Relaxed surfaces of Ac6WO12 (R-3)

Miller indices refer to the conventional cell with roughly a = 10.6 Å, c = 10.2 Å. A slab's termination, or an adsorbate's site, needn't be the most stable one. Unless it was free, the lattice is the bulk crystal's, which may come from another functional.

A (0001) slab (24 Ac, 48 O and 4 W atoms), relaxed in r2SCAN+rVV10:
76
Lattice="10.6136 0 0 5.3068 9.1916 0 0 0 28.1293" pbc="T T F"
O 1.604 0.374 8.078
O 9.487 1.203 8.078
O 4.828 7.615 8.078
O 11.983 4.474 8.327
O 8.497 5.769 8.327
O 11.361 8.141 8.327
Ac 9.767 3.793 8.817
Ac 13.059 6.562 8.817
Ac 9.015 8.029 8.817
W 0 0 8.956
Ac 7.009 1.042 9.186
Ac 2.704 2.601 9.186
Ac 6.207 5.549 9.186
O 4.507 1.019 9.641
O 7.478 3.394 9.641
O 3.936 4.779 9.641
O 11.102 1.628 10.133
O 6.473 7.954 10.133
O 14.266 8.801 10.133
O 10.089 4.566 11.276
O 12.228 6.454 11.276
O 9.524 7.363 11.276
O 6.728 1.307 11.592
O 3.075 2.711 11.592
O 6.117 5.173 11.592
Ac 4.462 0.725 12.18
Ac 7.755 3.501 12.18
Ac 3.704 4.965 12.18
W 10.614 6.128 12.358
Ac 11.416 2.358 12.525
Ac 6.947 7.318 12.525
Ac 13.477 8.708 12.525
O 2.225 0.399 13.101
O 9.156 1.728 13.101
O 4.54 7.065 13.101
O 11.727 4.941 13.416
O 9.029 5.757 13.416
O 11.085 7.685 13.416
O 4.836 1.506 14.714
O 6.891 3.434 14.714
O 4.194 4.251 14.714
O 11.381 2.126 15.028
O 6.765 7.464 15.028
O 13.695 8.793 15.028
Ac 2.443 0.483 15.604
Ac 8.973 1.874 15.604
Ac 4.504 6.834 15.604
W 5.307 3.064 15.772
Ac 12.217 4.226 15.949
Ac 8.165 5.69 15.949
Ac 11.459 8.467 15.949
O 9.803 4.019 16.538
O 12.845 6.481 16.538
O 9.192 7.884 16.538
O 6.397 1.829 16.853
O 3.692 2.738 16.853
O 5.832 4.625 16.853
O 1.655 0.391 17.997
O 9.448 1.238 17.997
O 4.818 7.563 17.997
O 11.985 4.412 18.489
O 8.443 5.798 18.489
O 11.413 8.173 18.489
Ac 9.713 3.643 18.944
Ac 13.216 6.591 18.944
Ac 8.911 8.15 18.944
W 0 0 19.173
Ac 6.906 1.163 19.312
Ac 2.861 2.63 19.312
Ac 6.154 5.399 19.312
O 4.559 1.051 19.803
O 7.424 3.423 19.803
O 3.937 4.718 19.803
O 11.092 1.576 20.051
O 6.433 7.989 20.051
O 14.316 8.818 20.051

A (21-31) slab (24 Ac, 48 O and 4 W atoms), relaxed in r2SCAN+rVV10:
76
Lattice="7.0086 0 0 3.0834 14.3973 0 0 0 28.4574" pbc="T T F"
O 7.003 8.358 8.253
O 3.365 10.312 8.348
O 6.726 12.658 8.376
O 3.311 6.36 8.524
O 2.892 1.96 8.939
Ac 4.722 8.367 8.944
Ac 7.975 10.518 8.919
Ac 4.929 0.028 9.115
O 0.653 0.482 9.118
Ac 4.327 4.379 9.257
Ac 4.454 12.239 9.278
O 6.447 2.751 9.369
Ac 8.173 6.681 9.506
W 1.2 2.172 9.682
O 1.731 4.043 9.955
O 5.828 6.205 9.988
O 9.045 12.471 10.047
O 5.747 10.285 10.2
O 8.809 8.821 10.858
O 4.531 0.188 11.44
O 1.236 1.849 11.473
O 4.424 4.241 11.621
O 4.363 12.504 11.758
O 1.506 6.496 12.159
Ac 5.645 2.165 12.412
O 3.893 7.903 12.394
Ac 5.861 6.193 12.455
Ac 9.023 12.62 12.503
Ac 2.196 4.062 12.64
Ac 5.32 10.374 12.586
W 2.078 8.356 12.662
Ac 5.48 14.337 12.862
O 7.137 8.583 13.077
O 2.585 10.136 13.138
O 6.843 4.028 13.357
O 6.788 12.301 13.376
O 3.541 2.085 13.574
O 6.856 0.364 13.831
O 2.209 7.931 14.627
O 5.523 6.209 14.884
O 2.221 4.266 15.1
O 5.359 10.39 15.081
O 9.562 12.555 15.32
O 5.01 14.109 15.38
Ac 6.667 8.355 15.596
Ac 6.868 4.232 15.817
W 10.069 14.335 15.795
Ac 6.827 12.317 15.872
Ac 3.203 2.101 16.003
Ac 3.419 6.129 16.045
Ac 3.125 10.071 15.955
O 5.171 0.391 16.064
O 0.55 1.798 16.299
O 7.785 10.187 16.699
O 4.64 4.053 16.837
O 7.828 6.445 16.985
O 4.533 8.106 17.017
O 3.339 13.87 17.599
O 6.401 12.407 18.257
O 3.103 10.221 18.411
O 3.236 2.089 18.469
O 7.333 4.251 18.502
W 7.864 6.123 18.775
Ac 0.891 1.613 18.952
O 2.617 5.543 19.089
Ac 4.738 3.915 19.201
Ac 7.694 10.453 19.18
O 8.411 7.812 19.34
Ac 4.136 8.266 19.342
O 6.172 6.334 19.519
Ac 4.172 12.173 19.539
Ac 7.426 14.325 19.514
O 5.753 1.934 19.934
O 5.421 10.033 20.081
O 8.783 12.38 20.109
O 5.145 14.333 20.205

A (11-20) slab (12 Ac, 24 O and 2 W atoms), relaxed in r2SCAN+rVV10:
38
Lattice="7.0086 0 0 -2.0556 8.9224 0 0 0 26.0105" pbc="T T F"
Ac 1.336 3.401 8.019
O 2.337 5.577 8.027
O 3.358 2.992 8.891
Ac 4.547 5.167 8.976
O -0.057 4.74 9.277
O 0.45 1.469 9.416
O -1.551 7.488 9.44
Ac 1.002 7.109 9.468
O 3.151 8.663 10.035
W 6.975 0.064 10.538
O 2.004 0.04 11.019
Ac 3.75 1.915 11.139
O 4.737 4.313 11.13
O 1.426 6.171 11.553
O 6.281 1.491 11.749
Ac 0.072 3.937 11.875
O 4.821 7.923 12.211
O 2.328 3.44 12.548
Ac 3.619 5.628 12.825
Ac 0.306 7.756 13.186
O 3.653 1.021 13.462
O -0.896 5.46 13.799
Ac 5.909 0.524 14.136
O -0.3 2.97 14.261
O 2.499 7.212 14.458
O 1.243 0.149 14.88
Ac 2.231 2.546 14.872
O 3.977 4.421 14.992
W -0.994 4.397 15.472
O 0.774 4.72 15.976
Ac 2.924 6.274 16.542
O 5.531 2.992 16.594
O 5.476 5.895 16.57
O 3.983 8.643 16.734
Ac -0.622 8.217 17.035
O 2.623 1.469 17.12
Ac 4.645 1.06 17.991
O 1.589 7.807 17.984

A (10-10) slab (24 Ac, 48 O and 4 W atoms), relaxed in r2SCAN+rVV10:
76
Lattice="10.2049 0 0 0 10.6136 0 0 0 27.9854" pbc="T T F"
O 7.155 0.89 8.101
Ac 6.345 3.563 8.145
O 4.076 3.639 8.199
O 5.812 5.911 8.327
O 0.922 5.96 8.364
Ac 3.37 5.979 8.728
Ac 0.255 8.161 8.931
O 2.621 8.232 9.077
O 7.968 9.234 9.359
W 6.9 0.113 9.694
O 0.878 2.192 9.808
O 7.538 4.412 10.017
Ac 10.103 4.421 9.984
O 5.761 1.763 10.051
Ac 3.243 2.455 10.068
Ac 6.897 6.915 10.237
O 5.558 9.617 10.332
O 9.401 6.758 10.597
O 2.332 4.774 10.914
O 0.739 9.169 11.096
O 7.878 0.644 11.173
O 4.446 6.375 11.244
Ac 3.23 8.926 11.276
O 2.667 0.694 11.592
Ac 0.21 0.873 11.702
Ac 6.929 2.991 12.007
O 9.443 3.157 12.065
O 4.43 3.695 12.153
W 3.374 5.324 12.496
O 7.387 7.469 12.654
O 2.265 6.865 12.792
Ac 9.967 7.718 12.794
Ac 6.682 9.755 13.291
O 4.224 9.754 13.454
O 6.08 1.418 13.726
Ac 3.585 1.569 13.682
O 2.347 4.189 13.694
O 4.439 5.866 14.02
O 9.168 10.054 13.966
O 1.055 1.118 14.292
Ac 10.021 3.737 14.304
O 7.527 3.889 14.26
O 9.382 6.166 14.532
Ac 6.925 6.165 14.694
Ac 3.639 8.203 15.192
O 1.137 9.055 15.193
O 6.219 8.451 15.332
W 0.027 10.596 15.49
O 9.177 1.612 15.833
O 4.163 2.15 15.92
Ac 6.678 2.316 15.979
Ac 3.192 4.433 16.284
O 0.735 4.613 16.394
Ac 0.171 6.994 16.71
O 9.161 9.545 16.741
O 5.728 4.663 16.812
O 2.663 6.751 16.89
O 1.07 0.533 17.072
O 4.205 9.163 17.388
O 8.048 6.304 17.653
Ac 6.71 9.006 17.749
Ac 0.159 2.852 17.918
O 7.846 3.544 17.934
Ac 3.504 0.886 18.002
O 6.069 0.894 17.968
O 2.524 3.115 18.177
W 6.707 5.194 18.292
O 5.639 6.686 18.627
O 0.781 7.689 18.909
Ac 3.146 7.759 19.054
Ac 0.031 9.942 19.258
O 2.479 9.96 19.622
O 7.794 10.01 19.658
Ac 7.262 1.744 19.841
O 9.531 1.668 19.787
O 6.451 4.417 19.884

A (10-11) slab (12 Ac, 24 O and 2 W atoms), relaxed in r2SCAN+rVV10:
38
Lattice="7.0086 0 0 -1.0278 6.9328 0 0 0 28.7272" pbc="T T F"
O 3.34 1.468 8.327
O 6.326 3.705 8.278
Ac 1.044 2.313 8.363
Ac 1.961 6.304 9.201
O -0.497 6.874 9.198
O 2.395 3.978 9.513
Ac 4.689 2.961 9.765
O 5.075 0.151 10.562
O 0.173 1.915 10.838
W 5.893 6.89 10.994
O 5.793 5.001 11.213
O 0.896 6.606 11.424
Ac 1.344 3.948 11.924
O 3.566 2.889 12.047
O 6.455 0.139 12.876
Ac 3.769 0.652 13.006
Ac 4.896 4.382 13.605
O 2.625 5.203 13.698
O 0.207 3.557 13.985
O 4.746 2.185 14.742
O 2.328 0.538 15.03
Ac 0.057 1.359 15.122
Ac 1.184 5.09 15.722
O 5.507 5.602 15.851
O 1.387 2.853 16.68
Ac 3.609 1.794 16.803
O 3.029 6.068 17.303
O 6.169 0.74 17.514
W 5.04 5.784 17.733
O 4.78 3.826 17.889
O -0.122 5.59 18.166
Ac 0.264 2.78 18.962
O 2.558 1.763 19.214
O 4.422 5.8 19.529
Ac 1.964 6.37 19.526
O 5.635 2.036 20.449
Ac 3.909 3.429 20.364
O 1.613 4.273 20.4

A (21-31) slab (36 Ac, 72 O and 6 W atoms), relaxed in r2SCAN+rVV10 with the first 38 atoms held:
114
Lattice="7.0086 0 0 3.0834 14.3973 0 0 0 35.0349" pbc="T T F"
O 2.251 7.854 14.478
O 5.578 6.234 14.937
O 2.229 4.268 15.024
O 5.419 10.383 15.086
O 9.558 12.581 15.392
O 4.969 14.063 15.488
Ac 6.709 8.298 15.654
Ac 6.867 12.26 15.828
W 0 0 15.873
Ac 3.225 2.137 15.919
Ac 6.938 4.345 15.895
Ac 3.154 10.052 15.852
Ac 3.383 6.099 16.092
O 5.123 0.334 16.259
O 0.534 1.816 16.354
O 4.673 4.014 16.661
O 7.863 10.129 16.722
O 4.514 8.163 16.809
O 7.841 6.543 17.269
O 3.278 13.958 17.766
O 6.606 12.337 18.226
O 3.257 10.371 18.313
O 3.364 2.089 18.374
O 7.502 4.287 18.681
O 2.913 5.769 18.776
Ac 4.653 0.004 18.943
Ac 1.098 1.758 19.14
Ac 4.811 3.966 19.116
W 8.036 6.103 19.162
Ac 4.253 8.241 19.207
Ac 7.966 10.448 19.183
Ac 4.411 12.202 19.381
O 6.151 6.437 19.547
O 8.57 7.92 19.642
O 5.701 10.118 19.949
O 5.807 1.835 20.011
O 5.541 14.267 20.098
O 8.869 12.646 20.557
O 6.899 8.371 8.279
O 3.337 10.31 8.369
O 6.696 12.668 8.386
O 3.286 6.342 8.553
O 0.582 0.536 8.919
Ac 7.93 10.524 8.908
Ac 4.64 8.367 9.071
Ac 4.899 0.041 9.16
O 2.901 1.859 9.157
Ac 4.309 4.369 9.291
Ac 4.426 12.248 9.258
Ac 8.109 6.681 9.452
W 1.138 2.111 9.725
O 6.274 2.61 9.706
O 1.573 3.973 9.794
O 5.807 6.15 10.012
O 9.029 12.47 10.072
O 5.725 10.332 10.207
O 8.756 8.815 10.786
O 4.541 0.152 11.52
O 1.197 1.757 11.499
O 4.347 4.283 11.65
O 4.367 12.534 11.757
O 1.482 6.482 12.072
O 3.897 7.944 12.211
Ac 5.615 2.21 12.391
Ac 5.826 6.212 12.488
Ac 9.036 12.629 12.51
Ac 2.127 4.065 12.622
W 2.066 8.342 12.591
Ac 5.335 10.361 12.578
Ac 5.5 14.311 12.884
O 7.14 8.576 13.039
O 2.583 10.127 13.087
O 6.806 4.048 13.408
O 6.8 12.285 13.362
O 3.482 2.077 13.519
O 6.804 0.436 13.976
O 1.232 5.667 21.059
O 4.555 4.026 21.516
O 1.23 2.056 21.627
O 4.319 8.215 21.673
O 8.537 10.373 21.948
O 3.979 11.924 21.996
Ac 5.62 6.189 22.151
Ac 5.909 2.038 22.413
W 9.054 12.158 22.444
Ac 2.083 7.872 22.525
Ac 5.785 10.14 22.457
Ac 5.293 14.289 22.547
Ac 2.421 3.893 22.644
O 7.222 12.557 22.824
O 9.637 14.019 22.963
O 6.752 7.966 23.278
O 3.69 1.821 23.385
O 6.84 4.346 23.536
O 3.496 5.951 23.515
O 9.372 11.686 24.249
O 5.395 10.168 24.828
O 2.09 8.03 24.963
O 5.312 14.35 25.023
O 6.463 2.13 25.241
O 1.762 3.493 25.329
W 6.898 3.992 25.309
Ac 3.011 13.82 25.583
Ac 3.727 1.734 25.744
Ac 6.694 8.253 25.777
O 5.135 4.244 25.878
Ac 3.137 6.062 25.875
Ac 6.48 12.134 25.964
O 7.455 5.567 26.116
Ac 3.189 9.977 26.127
O 7.834 14.159 26.482
O 4.424 7.833 26.649
O 7.783 10.19 26.666
O 4.221 12.129 26.756
